Relaxed crystal structures

Tl2CuNiF6 (P4/mmm), relaxed in r2SCAN:
{"group": "P4/mmm", "cell": {"a": 3.996, "c": 8.612}, "sites": [["Tl", "2g", 0, 0, 0.2583], ["Cu", "1c", 0.5, 0.5, 0], ["Ni", "1d", 0.5, 0.5, 0.5], ["F", "2e", 0, 0.5, 0.5], ["F", "2f", 0, 0.5, 0], ["F", "2h", 0.5, 0.5, 0.2638]]}

NiF2 (P42/mnm), relaxed in r2SCAN:
{"group": "P4_2/mnm", "cell": {"a": 4.642, "c": 3.079}, "sites": [["Ni", "2a", 0, 0, 0], ["F", "4f", 0.3036, 0.3036, 0]]}

Ag2NiPdF6 (R-3), relaxed in r2SCAN:
{"group": "R-3", "cell": {"a": 5.784, "c": 13.432}, "sites": [["Ag", "6c", 0, 0, 0.2506], ["Ni", "3a", 0, 0, 0], ["Pd", "3b", 0, 0, 0.5], ["F", "18f", 0.6004, 0.0215, 0.2512]]}

RbAgNi2F6 (R32), relaxed in r2SCAN:
{"group": "R32", "cell": {"a": 5.648, "c": 13.855}, "sites": [["Ag", "3a", 0, 0, 0], ["Rb", "3b", 0, 0, 0.5], ["Ni", "6c", 0, 0, 0.2501], ["F", "9d", 0.542, 0, 0], ["F", "9e", 0.4853, 0, 0.5]]}

AgNiF3 (I4/mcm), relaxed in r2SCAN:
{"group": "I4/mcm", "cell": {"a": 5.481, "c": 7.985}, "sites": [["Ag", "4b", 0, 0.5, 0.25], ["Ni", "4c", 0, 0, 0], ["F", "4a", 0, 0, 0.25], ["F", "8h", 0.1896, 0.6896, 0]]}

SrNi2F6 (R32), relaxed in r2SCAN:
{"group": "R32", "cell": {"a": 5.576, "c": 13.346}, "sites": [["Sr", "3a", 0, 0, 0], ["Ni", "6c", 0, 0, 0.2505], ["F", "9d", 0.5576, 0, 0], ["F", "9e", 0.4508, 0, 0.5]]}

PbNi2F6 (R32), relaxed in r2SCAN:
{"group": "R32", "cell": {"a": 5.596, "c": 13.446}, "sites": [["Pb", "3a", 0, 0, 0], ["Ni", "6c", 0, 0, 0.2501], ["F", "9d", 0.5542, 0, 0], ["F", "9e", 0.4528, 0, 0.5]]}

SrNi2F6 (I-42m), relaxed in r2SCAN:
{"group": "I-42m", "cell": {"a": 5.478, "c": 7.975}, "sites": [["Sr", "2a", 0, 0, 0], ["Ni", "4d", 0, 0.5, 0.25], ["F", "4c", 0, 0.5, 0], ["F", "8i", 0.2004, 0.2004, 0.2451]]}

SrNi2F6 (I-42m), relaxed in r2SCAN+U:
{"group": "I-42m", "cell": {"a": 5.49, "c": 8.045}, "sites": [["Sr", "2a", 0, 0, 0], ["Ni", "4d", 0, 0.5, 0.25], ["F", "4c", 0, 0.5, 0], ["F", "8i", 0.1956, 0.1956, 0.2436]]}
